Relaxed structures from a DFT study of interstitial H in amorphous InGaZnO4 (cooled at 270 K/ps)

They can include metastable forms and reference structures, such as a clean host or a free molecule. Learned potentials proposed many of the starting structures, and made any amorphous part.

A periodic cell (Ga24HIn24O96Zn24, charge +1), relaxed in HSE06:
169
Lattice="12.9061 0 0 0 12.9061 0 0 0 12.9061" pbc="T T T"
Zn 2.803 3.053 0.152
Zn 5.546 3.042 0.331
O 2.532 7.186 0.265
Zn 6.422 7.362 0.417
O 4.221 1.577 0.553
O 6.237 12.09 0.644
Ga 10.607 10.361 0.736
O 10.065 4.178 0.832
O 11.28 12.036 0.864
O 12.118 6.075 1.021
O 7.338 2.751 1.106
In 1.226 5.964 1.248
Zn 10.436 2.252 1.274
O 8.875 10.436 1.337
O 11.572 8.999 1.44
In 8.014 4.689 1.495
Zn 0.79 2.172 1.626
O 1.57 10.028 1.59
In 3.24 8.543 1.674
O 1.79 4.02 1.788
O 5.045 7.463 1.76
O 3.977 12.193 2.138
O 9.498 0.803 2.198
O 12.011 1.666 2.332
Zn 10.99 5.223 2.335
Ga 4.166 1.222 2.407
Zn 7.687 1.288 2.419
O 8.166 7.537 2.379
In 1.908 12.015 2.387
O 2.185 1.21 2.649
Ga 8.228 9.334 2.626
Zn 5.886 11.796 2.566
Ga 11.146 12.861 2.596
O 1.487 7.51 2.872
O 4.302 3.024 2.987
In 0.098 9.135 2.959
O 6.549 10.04 3.056
O 12.744 11.606 3.051
O 5.918 0.765 3.244
O 6.567 5.207 3.159
Ga 5.107 6.4 3.221
O 9.18 4.959 3.272
Ga 2.835 4.086 3.371
O 12.227 4.891 3.784
O 3.747 8.876 3.772
Zn 5.935 3.474 3.878
O 3.538 5.745 3.872
Ga 7.868 6.525 3.882
O 11.671 7.75 3.944
O 9.385 9.829 4.037
O 7.714 2.49 4.058
Ga 5.511 9.106 4.254
O 6.129 7.362 4.527
O 2.106 12.215 4.533
O 10.674 12.383 4.541
O 1.769 3.317 4.618
Ga 9.042 3.614 4.632
Zn 1.916 1.388 4.701
In 12.591 3.192 4.903
Ga 12.361 6.332 4.876
In 2.417 7.719 4.904
Ga 10.251 8.43 4.863
O 7.626 12.347 5.027
O 9.059 7.087 5.144
O 0.817 9.37 5.069
Ga 9.205 11.383 5.113
In 0.018 12.048 5.059
Ga 6.791 1.183 5.237
O 10.56 2.803 5.172
O 12.843 1.171 5.522
O 5.655 2.827 5.685
O 5.371 10.219 5.719
O 1.074 6.36 5.798
Zn 10.709 1.042 5.858
In 3.598 12.076 5.899
O 8.364 4.636 6.017
O 5.403 0.11 6.163
H 5.756 6.04 6.195
O 11.334 6.153 6.406
O 11.031 9.145 6.396
Ga 6.689 11.404 6.428
O 2.654 1.137 6.592
O 8.447 10.562 6.629
Ga 9.524 5.907 6.68
Ga 12.835 9.645 6.664
O 7.803 1.726 6.773
Zn 4.395 1.932 6.755
O 0.278 3.625 6.943
Zn 6.902 3.649 6.977
O 3.29 7.886 6.988
O 12.724 11.452 7.011
O 5.846 5.66 7.082
Ga 1.29 5.131 7.177
O 2.898 10.824 7.265
O 10.109 0.008 7.374
O 2.999 4.807 7.706
O 8.866 7.278 7.733
In 4.555 9.551 7.66
In 9.561 9.307 7.92
In 1.199 1.778 7.969
Zn 7.076 6.845 8.024
Zn 11.961 7.134 7.963
Ga 8.645 0.846 8.117
O 5.929 11.052 8.109
O 0.372 8.795 8.249
In 4.205 6.428 8.348
Zn 11.792 3.877 8.415
O 10.045 4.848 8.436
O 12.134 1.832 8.621
O 4.454 2.335 8.627
O 0.177 5.658 8.646
In 11.792 12.592 8.649
O 5.625 8.021 8.659
Zn 2.2 8.476 8.669
O 7.077 3.651 8.938
Zn 2.366 11.41 9.018
Ga 3.45 3.736 9.197
O 10.893 8.054 9.242
O 7.296 0.206 9.262
O 9.451 1.984 9.318
Ga 8.879 3.697 9.271
O 10.884 10.763 9.288
O 1.227 12.875 9.31
O 1.833 3.009 9.603
O 8.409 9.497 9.642
O 3.321 9.818 9.583
In 5.972 1.722 9.805
Zn 9.576 6.702 9.801
O 2.693 6.97 9.837
Ga 6.115 11.729 9.785
O 7.587 6.453 9.944
O 4.594 4.987 10.014
In 12.301 9.424 10.206
Zn 11.02 1.952 10.5
In 0.834 6.285 10.485
In 6.851 8.356 10.531
Ga 9.593 10.446 10.628
O 4.941 12.889 10.687
O 11.731 0.138 10.842
O 11.729 3.782 10.856
In 6.663 4.845 10.906
O 6.029 10.339 10.965
O 8.819 4.084 11.099
Zn 0.707 3.385 11.189
Zn 4.233 9.23 11.177
O 0.769 10.715 11.199
In 0.816 0.118 11.414
O 0.083 7.896 11.42
O 6.439 2.766 11.471
O 10.339 6.36 11.584
O 5.127 7.525 11.577
O 8.838 11.747 11.61
In 3.659 6.045 11.807
Ga 10.421 4.581 11.934
O 1.562 5.016 11.889
O 10.709 9.609 11.887
Zn 8.21 2.41 12.188
O 9.986 1.799 12.302
Zn 10.296 12.831 12.298
O 1.141 2.016 12.512
O 7.576 8.647 12.482
Ga 1.825 10.445 12.658
In 7.379 10.675 12.71
In 4.356 12.458 12.741
O 4.186 4.318 12.802
In 11.404 7.635 12.761
O 3.599 9.975 12.825
O 6.942 5.52 12.896
O 2.149 12.302 12.865

A periodic cell (Ga24HIn24O96Zn24, charge +1), relaxed in r2SCAN:
169
Lattice="12.9061 0 0 0 12.9061 0 0 0 12.9061" pbc="T T T"
O 2.123 12.322 0.006
Zn 2.801 3.073 0.138
O 2.531 7.233 0.215
Zn 5.553 3.047 0.347
Zn 6.444 7.397 0.433
O 4.22 1.589 0.562
Ga 10.643 10.414 0.746
O 6.269 12.149 0.674
O 10.066 4.21 0.832
O 11.322 12.093 0.853
O 12.114 6.087 0.999
O 7.35 2.762 1.095
In 1.238 5.967 1.198
Zn 10.46 2.304 1.292
O 8.901 10.489 1.339
In 8.018 4.716 1.487
O 11.565 9.025 1.461
Zn 0.801 2.205 1.64
O 1.549 10.041 1.608
O 5.045 7.446 1.749
In 3.242 8.552 1.67
O 1.812 4.029 1.787
O 9.517 0.834 2.178
O 3.993 12.198 2.174
Zn 11.003 5.255 2.331
O 8.157 7.527 2.346
Ga 4.163 1.239 2.42
Zn 7.693 1.286 2.376
O 12.027 1.742 2.416
In 1.891 12.029 2.42
Ga 8.252 9.329 2.583
Zn 5.921 11.816 2.601
Ga 11.159 12.903 2.606
O 2.191 1.235 2.666
O 1.512 7.477 2.839
O 4.314 3.039 3.029
In 0.106 9.089 2.972
O 6.562 10.028 3.011
O 12.691 11.694 3.09
O 6.574 5.202 3.169
Ga 5.114 6.396 3.219
O 5.932 0.794 3.253
O 9.196 5.004 3.27
Ga 2.833 4.105 3.389
O 12.215 4.84 3.773
O 3.75 8.895 3.756
Zn 5.965 3.457 3.887
O 3.551 5.761 3.912
Ga 7.874 6.538 3.879
O 11.665 7.676 3.909
O 7.745 2.498 4.018
O 9.434 9.8 3.99
Ga 5.516 9.119 4.225
O 6.134 7.373 4.527
O 2.08 12.195 4.547
O 1.776 3.34 4.639
Ga 9.055 3.648 4.599
O 10.61 12.471 4.599
Zn 1.993 1.403 4.719
In 12.566 3.1 4.863
Ga 12.371 6.276 4.871
In 2.444 7.683 4.89
Ga 10.281 8.402 4.856
O 7.599 12.26 4.891
O 0.848 9.3 5.039
O 10.533 2.765 5.15
Ga 9.196 11.331 5.056
In 12.834 12.168 5.109
Ga 6.853 1.143 5.189
O 9.042 7.105 5.16
O 0.147 1.222 5.679
O 5.775 2.795 5.729
O 5.351 10.242 5.688
O 1.08 6.344 5.785
Zn 10.093 1.083 5.897
In 3.63 12.063 5.864
O 8.366 4.642 6.006
O 5.478 0.103 6.178
H 5.775 6.111 6.158
O 11.332 6.163 6.402
O 11.061 9.163 6.364
Ga 6.699 11.397 6.408
O 2.757 1.125 6.58
O 8.122 1.529 6.604
Ga 12.885 9.647 6.626
O 8.443 10.552 6.599
Ga 9.526 5.913 6.689
Zn 4.473 1.911 6.764
O 0.241 3.649 6.913
Zn 6.851 3.811 6.974
O 5.867 5.706 7.041
O 3.29 7.87 6.984
O 12.758 11.437 7.023
Ga 1.299 5.116 7.156
O 2.892 10.826 7.252
O 10.115 12.832 7.478
In 4.538 9.546 7.644
O 3.015 4.793 7.675
O 8.888 7.299 7.744
In 1.141 1.775 7.83
Zn 11.99 7.147 7.941
In 9.607 9.345 7.919
Zn 7.086 6.915 8.005
O 5.946 11.017 8.104
Ga 8.647 0.766 8.21
O 0.391 8.789 8.226
In 4.207 6.42 8.347
Zn 11.797 3.897 8.404
O 10.036 4.845 8.424
O 4.454 2.338 8.625
O 0.182 5.657 8.631
O 12.112 1.883 8.663
O 5.622 8.028 8.663
Zn 2.201 8.468 8.692
In 11.834 12.601 8.662
O 7.081 3.614 8.884
Zn 2.335 11.409 8.996
Ga 3.422 3.723 9.182
O 10.919 8.046 9.237
O 7.227 0.203 9.252
Ga 8.879 3.68 9.258
O 10.901 10.757 9.291
O 1.193 12.877 9.274
O 9.407 1.952 9.395
O 1.797 2.998 9.554
O 8.422 9.519 9.641
O 3.316 9.827 9.588
Zn 9.578 6.712 9.78
O 2.69 6.958 9.845
Ga 6.059 11.716 9.778
In 5.928 1.723 9.85
O 7.584 6.46 9.92
O 4.597 4.972 10.001
In 12.323 9.425 10.199
Zn 11.056 1.979 10.488
In 0.809 6.268 10.492
In 6.865 8.373 10.538
Ga 9.605 10.476 10.634
O 4.898 12.88 10.703
O 11.738 3.835 10.85
O 11.731 0.147 10.855
In 6.667 4.861 10.905
O 6.018 10.348 10.987
O 8.815 4.105 11.084
Zn 0.71 3.375 11.152
Zn 4.221 9.243 11.186
O 0.795 10.73 11.188
In 0.826 0.14 11.413
O 0.091 7.902 11.439
O 6.455 2.783 11.486
O 10.301 6.392 11.579
O 5.139 7.553 11.585
O 8.842 11.8 11.591
In 3.671 6.057 11.79
Ga 10.42 4.61 11.928
O 1.575 5 11.902
O 10.725 9.645 11.899
Zn 8.239 2.422 12.174
O 10.027 1.848 12.313
Zn 10.303 12.871 12.299
O 1.137 2.041 12.521
O 7.608 8.673 12.499
Ga 1.815 10.463 12.676
In 7.391 10.717 12.715
O 4.201 4.328 12.811
In 11.377 7.666 12.764
O 3.614 10.028 12.837
In 4.348 12.434 12.781
O 6.941 5.556 12.89

A periodic cell (Ga24HIn24O96Zn24, charge +1), relaxed in HSE06:
169
Lattice="12.9061 0 0 0 12.9061 0 0 0 12.9061" pbc="T T T"
Zn 2.81 3.064 0.138
O 2.536 7.197 0.224
Zn 5.561 3.063 0.327
Zn 6.426 7.377 0.418
O 4.238 1.6 0.574
Ga 10.628 10.385 0.749
O 6.237 12.105 0.659
O 10.064 4.213 0.814
O 11.295 12.062 0.85
O 12.132 6.09 1.013
O 7.355 2.772 1.087
In 1.245 5.947 1.19
Zn 10.452 2.296 1.259
O 8.887 10.451 1.335
In 8.02 4.716 1.479
O 11.583 9.013 1.454
Zn 0.81 2.19 1.63
O 1.542 10.063 1.636
O 5.036 7.431 1.749
In 3.239 8.531 1.665
O 1.821 4.026 1.783
O 9.517 0.83 2.173
O 3.978 12.208 2.173
O 12.018 1.738 2.341
Zn 11.011 5.236 2.329
Ga 4.166 1.237 2.425
Zn 7.7 1.303 2.382
O 8.154 7.522 2.353
In 1.897 12.024 2.466
Ga 11.167 0.011 2.574
Ga 8.232 9.319 2.593
Zn 5.9 11.803 2.59
O 2.193 1.225 2.667
O 1.523 7.467 2.826
In 0.118 9.047 2.961
O 6.548 10.017 3.023
O 4.301 3.023 3.059
O 12.693 11.771 3.097
O 5.937 0.788 3.243
O 6.573 5.192 3.166
Ga 5.115 6.387 3.218
O 9.185 4.984 3.255
Ga 2.827 4.101 3.393
O 12.191 4.843 3.805
O 3.754 8.862 3.755
Zn 5.961 3.449 3.896
O 3.552 5.751 3.903
Ga 7.873 6.527 3.873
O 11.666 7.685 3.92
O 7.744 2.491 4.031
O 9.409 9.788 4.002
Ga 5.514 9.099 4.236
O 6.135 7.355 4.524
O 1.749 3.35 4.627
Ga 9.055 3.643 4.599
O 2.066 12.211 4.574
O 10.589 12.463 4.61
Zn 1.969 1.42 4.722
In 12.556 3.136 4.925
Ga 12.369 6.287 4.88
In 2.444 7.682 4.891
Ga 10.273 8.399 4.859
O 7.582 12.244 4.901
O 0.84 9.278 5.029
O 10.53 2.757 5.142
O 9.053 7.084 5.144
Ga 9.183 11.324 5.059
In 12.796 12.21 5.109
Ga 6.847 1.132 5.192
O 0.141 1.246 5.684
O 5.786 2.788 5.741
O 5.375 10.196 5.711
O 1.085 6.346 5.782
Zn 10.072 1.073 5.894
In 3.594 12.101 5.899
O 8.387 4.634 6.014
O 5.452 0.093 6.157
H 5.782 6.154 6.155
O 11.338 6.179 6.409
O 11.054 9.162 6.364
Ga 6.691 11.382 6.403
O 2.747 1.152 6.595
O 8.122 1.486 6.599
Ga 12.877 9.655 6.611
O 8.449 10.56 6.614
Ga 9.536 5.916 6.691
Zn 4.483 1.906 6.78
O 0.252 3.666 6.944
Zn 6.838 3.851 6.967
O 5.869 5.741 7.032
O 3.297 7.881 6.987
O 12.746 11.444 7
Ga 1.304 5.137 7.17
O 2.909 10.832 7.26
O 10.127 12.844 7.505
In 4.548 9.557 7.648
O 3.021 4.82 7.682
O 8.891 7.309 7.726
In 1.145 1.786 7.849
Zn 11.993 7.162 7.95
In 9.608 9.346 7.919
Zn 7.092 6.938 8.01
O 5.935 11.044 8.103
Ga 8.652 0.766 8.217
O 0.388 8.814 8.221
In 4.213 6.44 8.349
Zn 11.811 3.905 8.446
O 10.046 4.855 8.425
O 4.475 2.355 8.635
O 0.2 5.684 8.643
O 12.132 1.875 8.668
O 5.62 8.041 8.663
Zn 2.203 8.476 8.669
In 11.838 12.598 8.667
O 7.09 3.638 8.875
Zn 2.345 11.409 9.002
Ga 3.436 3.739 9.172
Ga 8.882 3.695 9.245
O 10.917 8.063 9.236
O 7.233 0.216 9.268
O 10.911 10.756 9.309
O 1.196 12.87 9.278
O 9.41 1.973 9.373
O 1.819 3.005 9.542
O 8.43 9.498 9.643
O 3.314 9.828 9.585
Zn 9.58 6.734 9.792
O 2.702 6.973 9.84
Ga 6.065 11.724 9.781
In 5.932 1.723 9.854
O 7.586 6.478 9.924
O 4.604 4.988 9.991
In 12.324 9.43 10.206
Zn 11.043 1.967 10.486
In 0.841 6.289 10.491
In 6.856 8.38 10.538
Ga 9.611 10.445 10.639
O 4.912 12.891 10.707
O 11.738 3.819 10.845
O 11.747 0.148 10.855
In 6.676 4.872 10.888
O 6.017 10.35 10.975
Zn 0.72 3.372 11.144
O 8.82 4.115 11.071
Zn 4.213 9.24 11.19
O 0.774 10.723 11.222
In 0.833 0.127 11.404
O 0.088 7.899 11.424
O 6.457 2.802 11.464
O 10.324 6.391 11.583
O 5.135 7.543 11.571
O 8.846 11.763 11.598
In 3.678 6.053 11.788
Ga 10.422 4.61 11.914
O 1.571 5.003 11.88
O 10.72 9.616 11.906
Zn 8.236 2.442 12.166
O 10.008 1.827 12.294
Zn 10.306 12.853 12.287
O 1.156 2.028 12.499
O 7.575 8.673 12.491
Ga 1.814 10.47 12.698
In 7.387 10.704 12.709
O 4.196 4.327 12.788
In 11.405 7.653 12.763
In 4.348 12.472 12.776
O 6.944 5.537 12.88
O 3.579 9.961 12.855
O 2.166 12.32 12.863

A periodic cell (Ga24HIn24O96Zn24, charge +1), relaxed in r2SCAN:
169
Lattice="12.9061 0 0 0 12.9061 0 0 0 12.9061" pbc="T T T"
O 2.531 7.281 0.233
Zn 2.518 1.453 0.266
Zn 5.467 2.939 0.332
O 4.194 4.409 0.271
Zn 6.369 7.409 0.393
O 4.402 1.291 0.623
H 3.361 4.181 0.729
Ga 10.711 10.445 0.699
O 10.049 4.243 0.847
O 6.135 11.933 0.792
O 11.386 12.126 0.815
O 7.322 2.813 1.08
O 12.093 6.116 1.058
In 1.216 6.035 1.218
Zn 10.537 2.351 1.267
O 8.977 10.46 1.329
O 11.652 9.067 1.416
In 7.984 4.774 1.468
O 1.632 10.169 1.638
In 3.262 8.578 1.69
O 5.025 7.429 1.78
O 1.867 4.158 1.851
O 9.553 0.829 2.056
O 2.245 1.117 2.224
Zn 0.834 2.527 2.306
O 8.234 7.44 2.299
Zn 7.796 1.406 2.364
Zn 10.966 5.279 2.379
Ga 4.276 1.131 2.535
O 12.023 1.752 2.464
Ga 8.325 9.241 2.518
Ga 11.172 0.005 2.567
In 1.838 12.028 2.613
O 1.546 7.564 2.846
Zn 6.117 11.824 2.765
O 6.641 9.95 2.918
In 0.103 9.144 2.995
O 12.636 11.621 3.147
O 4.037 12.137 3.092
O 6.069 0.86 3.172
O 4.265 2.925 3.159
O 6.55 5.154 3.161
Ga 5.12 6.356 3.247
O 9.162 5.009 3.294
Ga 2.865 4.108 3.439
O 12.188 4.839 3.828
O 3.769 8.984 3.779
Ga 7.874 6.526 3.879
O 11.686 7.698 3.914
O 9.46 9.76 3.947
O 7.756 2.528 4.039
Zn 5.944 3.459 3.958
O 3.553 5.74 3.971
Ga 5.59 9.076 4.136
O 1.571 3.069 4.279
O 6.189 7.371 4.445
O 10.545 12.493 4.523
Ga 8.986 3.717 4.675
O 7.531 12.186 4.685
O 1.887 12.415 4.668
Ga 12.368 6.299 4.896
In 2.463 7.735 4.924
Ga 10.288 8.393 4.871
Ga 9.15 11.315 4.931
O 0.864 9.312 5.05
Ga 6.845 1.15 5.143
Zn 1.894 1.401 5.138
In 12.45 3.159 5.055
O 9.053 7.099 5.148
O 10.447 2.812 5.212
In 3.825 11.779 5.238
In 12.679 12.224 5.17
O 5.457 10.208 5.598
Zn 10.055 1.073 5.827
O 12.861 1.254 5.83
O 5.778 2.751 5.782
O 1.099 6.343 5.772
O 5.444 0.07 6.021
O 8.32 4.668 6.104
Ga 6.729 11.435 6.345
O 11.313 6.209 6.419
O 11.036 9.194 6.365
O 8.135 1.304 6.521
O 8.473 10.646 6.547
Ga 12.857 9.633 6.618
Ga 9.487 5.968 6.723
Zn 4.508 1.73 6.819
O 2.684 1.277 6.851
O 3.065 10.933 6.928
O 0.288 3.725 6.969
Zn 6.587 4.033 7.021
O 3.261 7.94 6.978
O 12.802 11.412 7.045
Ga 1.296 5.221 7.236
O 5.788 5.745 7.236
O 10.199 12.857 7.428
In 4.557 9.614 7.588
O 8.832 7.395 7.722
O 2.984 4.86 7.77
Zn 7.029 6.949 7.923
In 9.559 9.408 7.922
Zn 11.92 7.176 7.984
O 6.009 11.057 8.034
In 1.147 1.909 8.055
Ga 8.73 0.762 8.177
O 0.345 8.791 8.233
In 4.235 6.477 8.353
O 10.046 4.952 8.473
Zn 2.324 11.583 8.508
O 4.572 2.441 8.607
Zn 11.824 3.991 8.571
Zn 2.182 8.532 8.635
In 11.838 12.632 8.626
O 0.164 5.728 8.683
O 5.603 8.165 8.702
O 12.124 1.997 8.779
O 7.104 3.617 8.91
Ga 8.902 3.721 9.221
Ga 3.487 3.754 9.217
O 1.113 12.835 9.199
O 7.354 0.216 9.257
O 9.459 2.007 9.316
O 10.846 8.084 9.259
O 10.874 10.769 9.263
O 3.235 9.99 9.435
O 8.336 9.688 9.632
O 1.877 3.071 9.692
Ga 6.183 11.729 9.7
In 6.068 1.79 9.792
Zn 9.531 6.748 9.816
O 7.57 6.545 9.923
O 2.727 7.089 9.859
O 4.564 4.977 10.18
In 12.27 9.432 10.208
O 5.005 0.046 10.532
Zn 11.067 2.018 10.525
In 0.879 6.317 10.517
In 6.822 8.445 10.517
Ga 9.588 10.571 10.624
O 11.578 0.094 10.776
O 11.791 3.901 10.904
In 6.699 4.902 10.858
Zn 4.08 9.187 11.004
O 5.941 10.475 11.034
O 8.83 4.128 11.067
Zn 0.803 3.41 11.315
In 0.681 12.884 11.294
O 0.06 7.912 11.437
O 0.641 10.72 11.366
O 6.407 2.83 11.509
O 10.244 6.425 11.627
O 5.087 7.603 11.58
O 8.803 11.84 11.65
Ga 10.427 4.64 11.938
In 3.68 6.054 11.863
O 10.681 9.665 11.872
O 1.608 5.075 11.96
Zn 8.226 2.508 12.198
Zn 10.258 0.022 12.337
O 0.9 1.795 12.32
O 10.025 1.91 12.298
In 4.554 12.162 12.415
O 7.571 8.665 12.482
O 2.393 12.357 12.614
Ga 1.865 10.523 12.69
In 11.364 7.671 12.774
O 3.627 9.981 12.753
In 7.427 10.686 12.769
O 6.877 5.574 12.862

A periodic cell (Ga24HIn24O96Zn24, charge +1), relaxed in HSE06:
169
Lattice="12.9061 0 0 0 12.9061 0 0 0 12.9061" pbc="T T T"
Zn 2.572 1.358 0.219
Zn 5.503 2.849 0.32
O 2.53 7.195 0.258
O 4.231 4.33 0.395
Zn 6.393 7.394 0.413
O 4.436 1.245 0.626
Ga 10.703 10.416 0.696
H 3.388 4.096 0.825
O 6.045 11.829 0.756
O 11.373 12.09 0.829
O 10.055 4.232 0.853
O 7.357 2.783 1.069
O 12.115 6.103 1.061
Zn 10.537 2.326 1.257
In 1.214 6.019 1.294
O 8.973 10.435 1.327
O 11.682 9.06 1.404
In 7.974 4.735 1.476
O 1.659 10.189 1.628
In 3.248 8.558 1.658
O 1.877 4.142 1.846
O 4.998 7.406 1.761
O 9.559 0.813 2.069
O 2.25 1.064 2.18
Zn 0.857 2.477 2.286
O 8.201 7.466 2.306
Zn 7.805 1.389 2.383
O 12.039 1.715 2.419
Zn 10.963 5.265 2.382
Ga 4.288 1.106 2.515
Ga 8.303 9.259 2.541
Ga 11.177 12.9 2.559
Zn 6.042 11.798 2.711
In 1.846 12.009 2.656
O 1.531 7.586 2.843
In 0.096 9.165 3.002
O 6.633 9.965 2.962
O 4.021 12.131 3.131
O 6.08 0.817 3.159
O 4.239 2.867 3.212
O 6.534 5.152 3.159
Ga 5.104 6.355 3.239
O 12.652 11.601 3.166
O 9.137 5.007 3.281
Ga 2.863 4.08 3.438
O 3.766 8.947 3.752
O 12.184 4.874 3.85
O 3.541 5.717 3.946
Ga 7.857 6.527 3.865
O 11.681 7.731 3.932
O 7.738 2.533 4.036
Zn 5.923 3.457 3.963
O 9.445 9.773 3.956
O 1.537 3.066 4.249
Ga 5.57 9.075 4.154
O 6.171 7.368 4.432
O 10.562 12.489 4.527
Ga 8.971 3.721 4.675
O 1.889 12.437 4.689
O 7.574 12.226 4.763
Ga 12.36 6.335 4.913
In 2.448 7.76 4.914
Ga 10.259 8.396 4.871
Ga 9.172 11.319 4.966
Zn 1.88 1.425 5.145
O 10.453 2.818 5.142
In 12.448 3.198 5.074
O 9.046 7.085 5.132
O 0.847 9.314 5.055
Ga 6.861 1.168 5.171
In 12.682 12.258 5.167
In 3.839 11.831 5.262
O 5.448 10.221 5.601
Zn 10.066 1.094 5.812
O 12.848 1.283 5.82
O 5.791 2.775 5.794
O 1.099 6.37 5.778
O 5.452 0.095 6.033
O 8.338 4.667 6.115
Ga 6.743 11.43 6.335
O 11.311 6.236 6.433
O 10.992 9.2 6.363
O 8.161 1.39 6.526
Ga 12.795 9.644 6.597
O 8.479 10.625 6.558
Ga 9.488 5.977 6.731
O 2.682 1.344 6.847
Zn 4.515 1.76 6.827
O 3.289 7.968 6.939
O 3.087 10.969 6.926
O 0.288 3.761 6.976
Zn 6.594 4.064 7.036
O 12.754 11.419 7.016
Ga 1.286 5.255 7.249
O 5.787 5.77 7.292
O 10.191 12.89 7.431
In 4.565 9.655 7.599
O 8.822 7.397 7.713
O 2.964 4.934 7.829
In 9.537 9.394 7.934
In 1.138 1.92 8.048
Zn 7.025 6.978 7.986
Zn 11.902 7.159 8.031
O 6.037 11.07 8.025
Ga 8.742 0.825 8.17
O 0.297 8.811 8.211
In 4.234 6.521 8.367
O 10.065 4.97 8.481
Zn 2.149 8.588 8.478
Zn 2.343 11.592 8.523
O 4.6 2.502 8.598
Zn 11.842 4.012 8.617
In 11.822 12.63 8.615
O 0.207 5.766 8.727
O 5.575 8.203 8.726
O 12.127 2.002 8.764
O 7.122 3.666 8.933
O 7.362 0.275 9.239
Ga 3.486 3.777 9.226
Ga 8.917 3.759 9.234
O 1.097 12.836 9.159
O 9.468 2.049 9.319
O 10.825 8.096 9.277
O 10.864 10.768 9.267
O 3.205 9.995 9.395
O 1.891 3.054 9.664
O 8.33 9.653 9.65
Ga 6.214 11.779 9.67
In 6.064 1.822 9.788
O 2.76 7.267 9.843
Zn 9.501 6.801 9.886
O 7.549 6.604 9.973
O 4.541 4.982 10.224
In 12.257 9.434 10.201
O 4.996 0.072 10.469
Zn 11.073 2.017 10.52
In 0.999 6.369 10.531
In 6.73 8.503 10.551
Ga 9.586 10.536 10.625
O 11.6 0.101 10.753
O 11.804 3.885 10.921
In 6.71 4.928 10.862
Zn 3.763 8.848 10.931
O 6 10.576 11.041
O 8.845 4.158 11.078
In 0.702 12.879 11.24
Zn 0.829 3.395 11.298
O 0.085 7.923 11.412
O 0.601 10.731 11.367
O 6.425 2.851 11.494
O 5.064 7.514 11.591
O 10.276 6.426 11.66
O 8.84 11.821 11.654
O 1.687 5.047 11.894
O 10.681 9.637 11.875
Ga 10.448 4.641 11.951
In 3.753 5.922 12.012
Zn 8.25 2.522 12.179
Zn 10.302 0.008 12.32
O 0.96 1.757 12.272
O 10.035 1.891 12.292
In 4.571 11.987 12.262
O 7.517 8.691 12.48
O 2.46 12.308 12.492
O 3.543 9.844 12.639
Ga 1.841 10.524 12.673
In 11.424 7.661 12.771
In 7.454 10.707 12.764
O 6.879 5.551 12.878
